Relaxed structures from a DFT study of these cases:
- Si vacancy in CaSi2 (R-3m)
- Ca vacancy in CaSi2 (R-3m)
- interstitial Si in CaSi2 (R-3m)
- off-center Si on Ca's site in CaSi2 (R-3m)
- interstitial Ca in CaSi2 (R-3m)
- off-center Ca on Si's site in CaSi2 (R-3m)

They can include metastable forms and reference structures, such as a clean host or a free molecule. Learned potentials proposed many of the starting structures, and made any amorphous part.

A periodic cell (Ca65Si128), relaxed in r2SCAN:
193
Lattice="7.7393 13.4049 0 7.7393 -13.4049 0 0 -8.9366 -20.207" pbc="T T T"
Si 7.739 -20.107 -19.807
Si 5.805 -16.756 -19.807
Si 9.674 -16.756 -19.807
Si 3.87 -13.408 -19.797
Si 7.739 -13.404 -19.801
Si 11.608 -13.408 -19.797
Si 1.933 -10.052 -19.797
Si 5.805 -10.054 -19.796
Si 9.674 -10.054 -19.796
Si 13.546 -10.052 -19.797
Si 3.87 -6.703 -19.801
Si 7.739 -6.703 -19.796
Si 11.608 -6.703 -19.801
Si 5.802 -3.351 -19.797
Si 9.677 -3.351 -19.797
Si 7.739 0 -19.797
Ca 7.739 -15.639 -17.782
Ca 5.806 -12.287 -17.778
Ca 9.673 -12.287 -17.778
Ca 3.871 -8.936 -17.778
Ca 7.739 -8.937 -17.775
Ca 11.608 -8.936 -17.778
Ca 1.935 -5.586 -17.782
Ca 5.804 -5.587 -17.778
Ca 9.674 -5.587 -17.778
Ca 13.543 -5.586 -17.782
Ca 3.867 -2.236 -17.781
Ca 7.739 -2.236 -17.783
Ca 11.612 -2.236 -17.781
Ca 5.803 1.118 -17.783
Ca 9.676 1.118 -17.783
Ca 7.739 4.472 -17.781
Si 7.739 -17.873 -15.634
Si 5.806 -14.521 -15.633
Si 9.673 -14.521 -15.633
Si 3.872 -11.169 -15.634
Si 7.739 -11.169 -15.628
Si 11.606 -11.169 -15.634
Si 1.936 -7.818 -15.633
Si 5.806 -7.82 -15.628
Si 9.673 -7.82 -15.628
Si 13.543 -7.818 -15.633
Si 3.869 -4.47 -15.633
Si 7.739 -4.471 -15.634
Si 11.609 -4.47 -15.633
Si 5.804 -1.117 -15.642
Si 9.675 -1.117 -15.642
Si 7.739 2.235 -15.642
Si 7.739 -15.64 -14.679
Si 5.805 -12.287 -14.677
Si 9.674 -12.287 -14.677
Si 3.87 -8.937 -14.677
Si 7.739 -8.937 -14.67
Si 11.608 -8.937 -14.677
Si 1.934 -5.585 -14.679
Si 5.805 -5.586 -14.677
Si 9.674 -5.586 -14.677
Si 13.544 -5.585 -14.679
Si 3.869 -2.234 -14.685
Si 7.739 -2.237 -14.688
Si 11.609 -2.234 -14.685
Si 5.802 1.118 -14.688
Si 9.676 1.118 -14.688
Si 7.739 4.469 -14.685
Ca 5.813 -1.112 -12.557
Ca 9.666 -1.112 -12.557
Ca 7.739 2.225 -12.557
Ca 7.739 -17.873 -12.53
Ca 5.8 -14.525 -12.536
Ca 9.679 -14.525 -12.536
Ca 3.88 -11.165 -12.53
Ca 7.739 -11.175 -12.521
Ca 11.598 -11.165 -12.53
Ca 1.93 -7.822 -12.536
Ca 5.801 -7.818 -12.521
Ca 9.678 -7.818 -12.521
Ca 13.549 -7.822 -12.536
Ca 3.869 -4.463 -12.536
Ca 7.739 -4.48 -12.53
Ca 11.609 -4.463 -12.536
Si 7.739 -13.415 -10.519
Si 5.822 -10.044 -10.463
Si 9.657 -10.044 -10.463
Si 3.861 -6.697 -10.519
Si 7.739 -6.722 -10.463
Si 11.618 -6.697 -10.519
Si 1.934 -3.352 -10.508
Si 13.545 -3.352 -10.508
Si 5.809 -3.323 -10.539
Si 9.67 -3.323 -10.539
Si 3.896 -0.01 -10.539
Si 7.739 0 -10.525
Si 11.583 -0.01 -10.539
Si 5.827 3.333 -10.539
Si 9.652 3.333 -10.539
Si 7.739 6.704 -10.508
Si 5.771 -12.315 -9.751
Si 9.708 -12.315 -9.751
Si 3.829 -8.952 -9.751
Si 11.649 -8.952 -9.751
Si 5.798 -5.543 -9.751
Si 9.681 -5.543 -9.751
Si 7.739 -15.643 -9.7
Si 1.932 -5.583 -9.7
Si 13.547 -5.583 -9.7
Si 3.876 -2.231 -9.719
Si 7.739 -2.224 -9.711
Si 11.603 -2.231 -9.719
Si 5.813 1.112 -9.711
Si 9.665 1.112 -9.711
Si 7.739 4.462 -9.719
Si 7.739 -8.937 -9.543
Ca 7.739 -11.519 -7.806
Ca 5.503 -7.645 -7.806
Ca 9.976 -7.645 -7.806
Ca 3.85 -4.429 -7.689
Ca 7.739 -4.445 -7.709
Ca 11.629 -4.429 -7.689
Ca 1.959 -1.154 -7.689
Ca 13.519 -1.154 -7.689
Ca 5.813 -1.112 -7.689
Ca 9.666 -1.112 -7.689
Ca 3.889 2.223 -7.709
Ca 7.739 2.224 -7.689
Ca 11.589 2.223 -7.709
Ca 5.849 5.583 -7.689
Ca 9.63 5.583 -7.689
Ca 7.739 8.937 -7.677
Ca 7.739 -8.937 -6.47
Si 7.739 -13.46 -5.523
Si 3.822 -6.675 -5.523
Si 11.657 -6.675 -5.523
Si 1.932 -3.353 -5.52
Si 13.546 -3.353 -5.52
Si 5.79 -3.338 -5.536
Si 9.689 -3.338 -5.536
Si 3.874 -0.019 -5.536
Si 7.739 0 -5.53
Si 11.604 -0.019 -5.536
Si 5.824 3.357 -5.536
Si 9.655 3.357 -5.536
Si 7.739 6.705 -5.52
Si 5.641 -10.148 -5.449
Si 9.838 -10.148 -5.449
Si 7.739 -6.513 -5.449
Si 7.739 -11.23 -4.57
Si 5.753 -7.79 -4.57
Si 9.725 -7.79 -4.57
Si 3.865 -4.454 -4.561
Si 11.613 -4.454 -4.561
Si 1.945 -1.128 -4.561
Si 5.806 -1.116 -4.571
Si 9.673 -1.116 -4.571
Si 13.534 -1.128 -4.561
Si 7.739 2.233 -4.571
Si 5.819 5.582 -4.561
Si 9.66 5.582 -4.561
Si 7.739 8.937 -4.563
Si 7.739 -4.351 -4.525
Si 3.971 2.176 -4.525
Si 11.508 2.176 -4.525
Ca 7.739 -13.417 -2.41
Ca 5.798 -10.057 -2.398
Ca 9.68 -10.057 -2.398
Ca 3.859 -6.696 -2.41
Ca 7.739 -6.695 -2.398
Ca 11.62 -6.696 -2.41
Ca 1.931 -3.354 -2.408
Ca 13.548 -3.354 -2.408
Ca 5.789 -3.337 -2.4
Ca 9.69 -3.337 -2.4
Ca 3.874 -0.02 -2.4
Ca 7.739 0 -2.419
Ca 11.604 -0.02 -2.4
Ca 5.825 3.357 -2.4
Ca 9.654 3.357 -2.4
Ca 7.739 6.707 -2.408
Si 7.739 -8.937 -0.404
Si 5.804 -5.584 -0.4
Si 9.675 -5.584 -0.4
Si 3.866 -2.236 -0.387
Si 7.739 -2.232 -0.397
Si 11.612 -2.236 -0.387
Si 1.936 1.116 -0.4
Si 5.806 1.116 -0.397
Si 9.672 1.116 -0.397
Si 13.543 1.116 -0.4
Si 3.871 4.468 -0.4
Si 7.739 4.472 -0.387
Si 11.607 4.468 -0.4
Si 5.805 7.82 -0.395
Si 9.673 7.82 -0.395
Si 7.739 11.17 -0.395

A periodic cell (Ca64Si129), relaxed in r2SCAN:
193
Lattice="7.7393 13.4049 0 7.7393 -13.4049 0 0 -8.9366 -20.207" pbc="T T T"
Si 7.739 -20.11 -19.792
Si 5.802 -16.755 -19.792
Si 9.677 -16.755 -19.792
Si 3.876 -13.409 -19.805
Si 7.739 -13.406 -19.797
Si 11.602 -13.409 -19.805
Si 5.802 -10.055 -19.795
Si 9.676 -10.055 -19.795
Si 1.934 -10.046 -19.805
Si 13.544 -10.046 -19.805
Si 3.869 -6.702 -19.797
Si 7.739 -6.7 -19.795
Si 11.61 -6.702 -19.797
Si 5.797 -3.355 -19.805
Si 9.681 -3.355 -19.805
Si 7.739 0 -19.781
Ca 7.739 -15.641 -17.779
Ca 5.806 -12.289 -17.779
Ca 9.672 -12.289 -17.779
Ca 3.869 -8.934 -17.779
Ca 7.739 -8.937 -17.779
Ca 11.609 -8.934 -17.779
Ca 1.933 -5.584 -17.779
Ca 5.802 -5.586 -17.779
Ca 9.676 -5.586 -17.779
Ca 13.545 -5.584 -17.779
Ca 3.87 -2.234 -17.777
Ca 7.739 -2.24 -17.78
Ca 11.608 -2.234 -17.777
Ca 5.8 1.12 -17.78
Ca 9.679 1.12 -17.78
Ca 7.739 4.467 -17.777
Si 7.739 -17.873 -15.632
Si 5.805 -14.522 -15.632
Si 9.674 -14.522 -15.632
Si 3.87 -11.171 -15.632
Si 7.739 -11.17 -15.631
Si 11.609 -11.171 -15.632
Si 1.935 -7.819 -15.632
Si 5.805 -7.82 -15.631
Si 9.674 -7.82 -15.631
Si 13.544 -7.819 -15.632
Si 3.87 -4.468 -15.632
Si 7.739 -4.469 -15.632
Si 11.609 -4.468 -15.632
Si 5.805 -1.117 -15.632
Si 9.674 -1.117 -15.632
Si 7.739 2.234 -15.632
Si 7.739 -15.639 -14.679
Si 5.805 -12.288 -14.679
Si 9.674 -12.288 -14.679
Si 3.87 -8.936 -14.679
Si 7.739 -8.937 -14.679
Si 11.609 -8.936 -14.679
Si 1.935 -5.585 -14.679
Si 5.804 -5.586 -14.679
Si 9.674 -5.586 -14.679
Si 13.544 -5.585 -14.679
Si 3.869 -2.234 -14.679
Si 7.739 -2.234 -14.679
Si 11.609 -2.234 -14.679
Si 5.805 1.117 -14.679
Si 9.674 1.117 -14.679
Si 7.739 4.469 -14.679
Ca 7.739 -17.873 -12.532
Ca 5.806 -14.521 -12.532
Ca 9.672 -14.521 -12.532
Ca 3.869 -11.171 -12.533
Ca 7.739 -11.169 -12.532
Ca 11.61 -11.171 -12.533
Ca 1.937 -7.819 -12.532
Ca 5.806 -7.82 -12.532
Ca 9.673 -7.82 -12.532
Ca 13.542 -7.819 -12.532
Ca 3.87 -4.471 -12.532
Ca 7.739 -4.467 -12.533
Ca 11.609 -4.471 -12.532
Ca 5.8 -1.12 -12.531
Ca 9.679 -1.12 -12.531
Ca 7.739 2.24 -12.531
Si 7.739 -13.404 -10.513
Si 5.802 -10.055 -10.519
Si 9.677 -10.055 -10.519
Si 3.871 -6.703 -10.513
Si 7.739 -6.699 -10.519
Si 11.608 -6.703 -10.513
Si 1.937 -3.35 -10.516
Si 5.805 -3.359 -10.506
Si 9.674 -3.359 -10.506
Si 13.542 -3.35 -10.516
Si 3.863 0.004 -10.506
Si 7.739 0 -10.53
Si 11.616 0.004 -10.506
Si 5.797 3.355 -10.506
Si 9.681 3.355 -10.506
Si 7.739 6.7 -10.516
Si 7.739 -15.64 -9.707
Si 5.814 -12.281 -9.687
Si 9.664 -12.281 -9.687
Si 3.881 -8.932 -9.687
Si 7.739 -8.937 -9.723
Si 11.598 -8.932 -9.687
Si 1.934 -5.585 -9.707
Si 5.806 -5.597 -9.687
Si 9.673 -5.597 -9.687
Si 13.545 -5.585 -9.707
Si 3.872 -2.233 -9.703
Si 7.739 -2.227 -9.712
Si 11.607 -2.233 -9.703
Si 5.811 1.113 -9.712
Si 9.668 1.113 -9.712
Si 7.739 4.466 -9.703
Ca 3.869 -4.464 -7.688
Ca 11.609 -4.464 -7.688
Ca 7.739 -4.425 -7.694
Ca 1.938 -1.12 -7.688
Ca 5.807 -1.116 -7.679
Ca 9.672 -1.116 -7.679
Ca 13.54 -1.12 -7.688
Ca 3.907 2.213 -7.694
Ca 7.739 2.231 -7.679
Ca 11.572 2.213 -7.694
Ca 5.808 5.583 -7.688
Ca 9.67 5.583 -7.688
Ca 7.739 8.937 -7.679
Ca 7.739 -11.105 -7.619
Ca 5.861 -7.852 -7.619
Ca 9.617 -7.852 -7.619
Si 7.739 -13.494 -5.572
Si 5.673 -10.13 -5.571
Si 9.806 -10.13 -5.571
Si 3.792 -6.658 -5.572
Si 11.686 -6.658 -5.572
Si 7.739 -6.551 -5.571
Si 1.937 -3.35 -5.532
Si 5.795 -3.341 -5.531
Si 9.683 -3.341 -5.531
Si 13.541 -3.35 -5.532
Si 3.874 -0.013 -5.531
Si 7.739 0 -5.527
Si 11.604 -0.013 -5.531
Si 5.818 3.354 -5.531
Si 9.66 3.354 -5.531
Si 7.739 6.699 -5.532
Si 7.739 -8.937 -5.052
Si 3.865 -4.455 -4.572
Si 11.614 -4.455 -4.572
Si 1.944 -1.128 -4.572
Si 5.802 -1.119 -4.571
Si 9.677 -1.119 -4.571
Si 13.535 -1.128 -4.572
Si 7.739 2.237 -4.571
Si 5.818 5.583 -4.572
Si 9.66 5.583 -4.572
Si 7.739 8.937 -4.577
Si 7.739 -11.323 -4.532
Si 5.673 -7.744 -4.532
Si 9.806 -7.744 -4.532
Si 7.739 -4.379 -4.531
Si 3.947 2.189 -4.531
Si 11.531 2.189 -4.531
Ca 5.861 -10.021 -2.485
Ca 9.617 -10.021 -2.485
Ca 7.739 -6.768 -2.485
Ca 7.739 -13.448 -2.41
Ca 3.832 -6.681 -2.41
Ca 11.646 -6.681 -2.41
Ca 1.932 -3.353 -2.424
Ca 13.546 -3.353 -2.424
Ca 5.801 -3.349 -2.416
Ca 9.678 -3.349 -2.416
Ca 3.87 -0.004 -2.416
Ca 7.739 0 -2.425
Ca 11.609 -0.004 -2.416
Ca 5.808 3.353 -2.416
Ca 9.67 3.353 -2.416
Ca 7.739 6.705 -2.424
Si 7.739 -8.937 -0.381
Si 5.814 -5.593 -0.417
Si 9.664 -5.593 -0.417
Si 3.868 -2.235 -0.4
Si 7.739 -2.233 -0.396
Si 11.611 -2.235 -0.4
Si 1.933 1.129 -0.417
Si 5.805 1.117 -0.396
Si 9.673 1.117 -0.396
Si 13.545 1.129 -0.417
Si 3.858 4.463 -0.417
Si 7.739 4.471 -0.4
Si 11.62 4.463 -0.417
Si 5.811 7.823 -0.392
Si 9.668 7.823 -0.392
Si 7.739 11.163 -0.392

A periodic cell (Ca63Si128), relaxed in r2SCAN:
191
Lattice="7.7393 13.4049 0 7.7393 -13.4049 0 0 -8.9366 -20.207" pbc="T T T"
Si 7.739 -20.081 -19.776
Si 5.809 -16.754 -19.782
Si 9.67 -16.754 -19.782
Si 3.892 -13.418 -19.776
Si 7.739 -13.41 -19.782
Si 11.586 -13.418 -19.776
Si 1.941 -10.05 -19.813
Si 5.803 -10.054 -19.797
Si 9.675 -10.054 -19.797
Si 13.538 -10.05 -19.813
Si 3.869 -6.703 -19.797
Si 7.739 -6.702 -19.797
Si 11.61 -6.703 -19.797
Si 5.805 -3.35 -19.797
Si 9.674 -3.35 -19.797
Si 7.739 -0.007 -19.813
Ca 7.739 -15.639 -17.773
Ca 5.809 -12.292 -17.775
Ca 9.67 -12.292 -17.775
Ca 3.869 -8.937 -17.776
Ca 7.739 -8.938 -17.774
Ca 11.61 -8.937 -17.776
Ca 1.933 -5.58 -17.775
Ca 5.803 -5.585 -17.774
Ca 9.675 -5.585 -17.774
Ca 13.546 -5.58 -17.775
Ca 3.864 -2.235 -17.775
Ca 7.739 -2.233 -17.776
Ca 11.615 -2.235 -17.775
Ca 5.801 1.115 -17.788
Ca 9.677 1.115 -17.788
Ca 7.739 4.472 -17.788
Si 7.739 -17.872 -15.624
Si 5.805 -14.522 -15.624
Si 9.673 -14.522 -15.624
Si 3.87 -11.17 -15.63
Si 7.739 -11.169 -15.626
Si 11.609 -11.17 -15.63
Si 1.935 -7.82 -15.63
Si 5.805 -7.819 -15.628
Si 9.674 -7.819 -15.628
Si 13.543 -7.82 -15.63
Si 3.871 -4.469 -15.626
Si 7.739 -4.469 -15.628
Si 11.608 -4.469 -15.626
Si 5.805 -1.118 -15.63
Si 9.674 -1.118 -15.63
Si 7.739 2.234 -15.635
Si 7.739 -15.639 -14.671
Si 5.804 -12.287 -14.675
Si 9.675 -12.287 -14.675
Si 3.87 -8.937 -14.676
Si 7.739 -8.936 -14.674
Si 11.609 -8.937 -14.676
Si 1.935 -5.586 -14.675
Si 5.805 -5.586 -14.674
Si 9.673 -5.586 -14.674
Si 13.543 -5.586 -14.675
Si 3.87 -2.234 -14.675
Si 7.739 -2.234 -14.676
Si 11.608 -2.234 -14.675
Si 5.805 1.118 -14.68
Si 9.673 1.118 -14.68
Si 7.739 4.467 -14.68
Ca 7.739 -17.875 -12.529
Ca 5.803 -14.521 -12.529
Ca 9.675 -14.521 -12.529
Ca 3.869 -11.17 -12.532
Ca 7.739 -11.17 -12.53
Ca 11.61 -11.17 -12.532
Ca 1.935 -7.82 -12.532
Ca 5.805 -7.819 -12.531
Ca 9.674 -7.819 -12.531
Ca 13.544 -7.82 -12.532
Ca 3.87 -4.469 -12.53
Ca 7.739 -4.469 -12.531
Ca 11.608 -4.469 -12.53
Ca 5.805 -1.117 -12.532
Ca 9.673 -1.117 -12.532
Ca 7.739 2.234 -12.532
Si 7.739 -13.406 -10.513
Si 5.804 -10.054 -10.512
Si 9.674 -10.054 -10.512
Si 3.869 -6.703 -10.512
Si 7.739 -6.702 -10.512
Si 11.609 -6.703 -10.512
Si 1.934 -3.351 -10.513
Si 5.805 -3.351 -10.512
Si 9.674 -3.351 -10.512
Si 13.545 -3.351 -10.513
Si 3.871 0.001 -10.514
Si 7.739 -0.002 -10.509
Si 11.607 0.001 -10.514
Si 5.802 3.352 -10.509
Si 9.676 3.352 -10.509
Si 7.739 6.7 -10.514
Si 7.739 -15.639 -9.697
Si 5.804 -12.289 -9.7
Si 9.675 -12.289 -9.7
Si 3.874 -8.934 -9.691
Si 7.739 -8.936 -9.699
Si 11.605 -8.934 -9.691
Si 1.934 -5.586 -9.7
Si 5.805 -5.585 -9.699
Si 9.674 -5.585 -9.699
Si 13.545 -5.586 -9.7
Si 3.869 -2.233 -9.7
Si 7.739 -2.239 -9.691
Si 11.609 -2.233 -9.7
Si 5.805 1.117 -9.695
Si 9.673 1.117 -9.695
Si 7.739 4.467 -9.695
Ca 7.739 -11.174 -7.679
Ca 5.821 -7.81 -7.656
Ca 9.657 -7.81 -7.656
Ca 3.867 -4.467 -7.679
Ca 7.739 -4.488 -7.656
Ca 11.612 -4.467 -7.679
Ca 1.936 -1.117 -7.673
Ca 5.803 -1.119 -7.672
Ca 9.676 -1.119 -7.672
Ca 13.543 -1.117 -7.673
Ca 3.867 2.233 -7.672
Ca 7.739 2.234 -7.668
Ca 11.611 2.233 -7.672
Ca 5.804 5.588 -7.672
Ca 9.675 5.588 -7.672
Ca 7.739 8.936 -7.673
Si 7.739 -13.404 -5.53
Si 5.803 -10.05 -5.546
Si 9.676 -10.05 -5.546
Si 3.872 -6.706 -5.546
Si 7.739 -6.702 -5.457
Si 11.607 -6.706 -5.546
Si 1.936 -3.352 -5.53
Si 5.809 -3.351 -5.546
Si 9.67 -3.351 -5.546
Si 13.543 -3.352 -5.53
Si 3.873 0.002 -5.527
Si 7.739 -0.002 -5.524
Si 11.606 0.002 -5.527
Si 5.803 3.352 -5.524
Si 9.676 3.352 -5.524
Si 7.739 6.699 -5.527
Si 7.739 -11.164 -4.593
Si 5.799 -7.822 -4.574
Si 9.679 -7.822 -4.574
Si 3.875 -4.472 -4.593
Si 7.739 -4.463 -4.574
Si 11.603 -4.472 -4.593
Si 1.936 -1.117 -4.579
Si 5.801 -1.127 -4.579
Si 9.677 -1.127 -4.579
Si 13.543 -1.117 -4.579
Si 3.86 2.236 -4.579
Si 7.739 2.234 -4.573
Si 11.619 2.236 -4.579
Si 5.798 5.593 -4.579
Si 9.681 5.593 -4.579
Si 7.739 8.936 -4.579
Ca 7.739 -13.393 -2.438
Ca 5.839 -9.985 -2.443
Ca 9.64 -9.985 -2.443
Ca 3.947 -6.707 -2.443
Ca 11.532 -6.707 -2.443
Ca 1.945 -3.357 -2.438
Ca 5.847 -3.415 -2.443
Ca 9.631 -3.415 -2.443
Ca 13.533 -3.357 -2.438
Ca 3.867 -0.002 -2.43
Ca 7.739 -0.014 -2.433
Ca 11.612 -0.002 -2.43
Ca 5.792 3.358 -2.433
Ca 9.686 3.358 -2.433
Ca 7.739 6.706 -2.43
Si 7.739 -8.897 -0.436
Si 5.839 -5.605 -0.436
Si 9.64 -5.605 -0.436
Si 3.879 -2.251 -0.41
Si 11.599 -2.251 -0.41
Si 7.739 -2.241 -0.396
Si 1.925 1.134 -0.41
Si 5.805 1.118 -0.41
Si 9.673 1.118 -0.41
Si 13.554 1.134 -0.41
Si 3.864 4.472 -0.396
Si 7.739 4.467 -0.41
Si 11.615 4.472 -0.396
Si 5.785 7.82 -0.41
Si 9.694 7.82 -0.41
Si 7.739 11.171 -0.417

A periodic cell (Ca64Si127), relaxed in r2SCAN:
191
Lattice="7.7393 13.4049 0 7.7393 -13.4049 0 0 -8.9366 -20.207" pbc="T T T"
Si 7.739 -19.892 -20.044
Si 5.991 -16.864 -20.044
Si 9.487 -16.864 -20.044
Si 3.868 -13.387 -19.797
Si 7.739 -13.411 -19.823
Si 11.61 -13.387 -19.797
Si 1.95 -10.064 -19.797
Si 5.804 -10.054 -19.799
Si 9.674 -10.054 -19.799
Si 13.529 -10.064 -19.797
Si 3.865 -6.7 -19.823
Si 7.739 -6.702 -19.799
Si 11.614 -6.7 -19.823
Si 5.821 -3.359 -19.797
Si 9.658 -3.359 -19.797
Si 7.739 0 -19.791
Ca 7.739 -15.661 -17.862
Ca 1.916 -5.574 -17.862
Ca 13.563 -5.574 -17.862
Ca 3.792 -2.279 -17.885
Ca 11.686 -2.279 -17.885
Ca 7.739 4.558 -17.885
Ca 5.808 -12.296 -17.791
Ca 9.67 -12.296 -17.791
Ca 3.865 -8.929 -17.791
Ca 7.739 -8.937 -17.78
Ca 11.614 -8.929 -17.791
Ca 5.796 -5.585 -17.791
Ca 9.683 -5.585 -17.791
Ca 7.739 -2.233 -17.786
Ca 5.805 1.117 -17.786
Ca 9.674 1.117 -17.786
Si 7.739 -17.873 -15.66
Si 5.809 -14.53 -15.659
Si 9.67 -14.53 -15.659
Si 1.93 -7.812 -15.659
Si 13.549 -7.812 -15.659
Si 3.86 -4.468 -15.659
Si 11.618 -4.468 -15.659
Si 5.794 -1.123 -15.66
Si 9.685 -1.123 -15.66
Si 7.739 2.247 -15.66
Si 3.87 -11.171 -15.641
Si 7.739 -11.171 -15.638
Si 11.609 -11.171 -15.641
Si 5.804 -7.819 -15.638
Si 9.675 -7.819 -15.638
Si 7.739 -4.469 -15.641
Si 7.739 -15.643 -14.705
Si 5.804 -12.295 -14.696
Si 9.675 -12.295 -14.696
Si 3.863 -8.934 -14.696
Si 7.739 -8.937 -14.684
Si 11.615 -8.934 -14.696
Si 1.931 -5.583 -14.705
Si 5.799 -5.581 -14.696
Si 9.68 -5.581 -14.696
Si 13.548 -5.583 -14.705
Si 3.865 -2.237 -14.71
Si 7.739 -2.23 -14.7
Si 11.614 -2.237 -14.71
Si 5.808 1.115 -14.7
Si 9.67 1.115 -14.7
Si 7.739 4.474 -14.71
Ca 7.739 -17.873 -12.553
Ca 5.805 -14.527 -12.552
Ca 9.673 -14.527 -12.552
Ca 1.931 -7.816 -12.552
Ca 13.548 -7.816 -12.552
Ca 3.865 -4.467 -12.552
Ca 11.614 -4.467 -12.552
Ca 5.802 -1.119 -12.551
Ca 9.677 -1.119 -12.551
Ca 7.739 2.237 -12.551
Ca 3.868 -11.171 -12.544
Ca 7.739 -11.175 -12.541
Ca 11.61 -11.171 -12.544
Ca 5.801 -7.817 -12.541
Ca 9.678 -7.817 -12.541
Ca 7.739 -4.467 -12.544
Si 7.739 -13.406 -10.512
Si 5.804 -10.054 -10.512
Si 9.674 -10.054 -10.512
Si 3.869 -6.702 -10.512
Si 7.739 -6.702 -10.512
Si 11.61 -6.702 -10.512
Si 1.934 -3.351 -10.512
Si 5.803 -3.351 -10.512
Si 9.675 -3.351 -10.512
Si 13.544 -3.351 -10.512
Si 3.869 -0.001 -10.512
Si 7.739 0 -10.513
Si 11.61 -0.001 -10.512
Si 5.805 3.352 -10.512
Si 9.674 3.352 -10.512
Si 7.739 6.703 -10.512
Si 7.739 -15.639 -9.69
Si 5.805 -12.287 -9.69
Si 9.674 -12.287 -9.69
Si 3.87 -8.936 -9.69
Si 7.739 -8.937 -9.69
Si 11.608 -8.936 -9.69
Si 1.935 -5.585 -9.69
Si 5.805 -5.586 -9.69
Si 9.674 -5.586 -9.69
Si 13.544 -5.585 -9.69
Si 3.869 -2.235 -9.689
Si 7.739 -2.235 -9.69
Si 11.61 -2.235 -9.689
Si 5.804 1.117 -9.69
Si 9.675 1.117 -9.69
Si 7.739 4.469 -9.689
Ca 3.873 -4.472 -7.655
Ca 11.605 -4.472 -7.655
Ca 1.934 -1.112 -7.655
Ca 5.803 -1.118 -7.653
Ca 9.675 -1.118 -7.653
Ca 13.545 -1.112 -7.655
Ca 7.739 2.236 -7.653
Ca 5.799 5.584 -7.655
Ca 9.679 5.584 -7.655
Ca 7.739 8.937 -7.663
Ca 7.739 -11.166 -7.646
Ca 5.808 -7.822 -7.646
Ca 9.67 -7.822 -7.646
Ca 7.739 -4.472 -7.649
Ca 3.866 2.236 -7.649
Ca 11.613 2.236 -7.649
Si 7.739 -13.394 -5.499
Si 5.806 -10.053 -5.496
Si 9.672 -10.053 -5.496
Si 3.879 -6.708 -5.499
Si 7.739 -6.704 -5.496
Si 11.6 -6.708 -5.499
Si 1.936 -3.35 -5.513
Si 5.808 -3.355 -5.5
Si 9.671 -3.355 -5.5
Si 13.542 -3.35 -5.513
Si 3.868 0.005 -5.5
Si 7.739 0 -5.503
Si 11.61 0.005 -5.5
Si 5.8 3.35 -5.5
Si 9.679 3.35 -5.5
Si 7.739 6.701 -5.513
Si 3.869 -4.472 -4.555
Si 11.61 -4.472 -4.555
Si 1.932 -1.116 -4.555
Si 5.801 -1.119 -4.551
Si 9.678 -1.119 -4.551
Si 13.547 -1.116 -4.555
Si 7.739 2.239 -4.551
Si 5.802 5.588 -4.555
Si 9.677 5.588 -4.555
Si 7.739 8.937 -4.567
Si 7.739 -11.153 -4.538
Si 5.82 -7.828 -4.538
Si 9.659 -7.828 -4.538
Si 7.739 -4.481 -4.537
Si 3.859 2.24 -4.537
Si 11.62 2.24 -4.537
Ca 7.739 -13.363 -2.39
Ca 3.906 -6.723 -2.39
Ca 11.573 -6.723 -2.39
Ca 1.935 -3.351 -2.417
Ca 5.801 -3.379 -2.39
Ca 9.677 -3.379 -2.39
Ca 13.544 -3.351 -2.417
Ca 3.844 0.011 -2.39
Ca 7.739 0 -2.416
Ca 11.635 0.011 -2.39
Ca 5.782 3.368 -2.39
Ca 9.697 3.368 -2.39
Ca 7.739 6.703 -2.417
Ca 5.824 -10.042 -2.31
Ca 9.654 -10.042 -2.31
Ca 7.739 -6.725 -2.31
Si 3.869 -2.234 -0.395
Si 7.739 -2.234 -0.405
Si 11.609 -2.234 -0.395
Si 5.805 1.117 -0.405
Si 9.674 1.117 -0.405
Si 7.739 4.469 -0.395
Si 5.802 7.818 -0.393
Si 9.676 7.818 -0.393
Si 7.739 11.173 -0.393
Si 5.775 -5.616 -0.349
Si 9.703 -5.616 -0.349
Si 1.894 1.107 -0.349
Si 13.585 1.107 -0.349
Si 3.858 4.509 -0.349
Si 11.621 4.509 -0.349
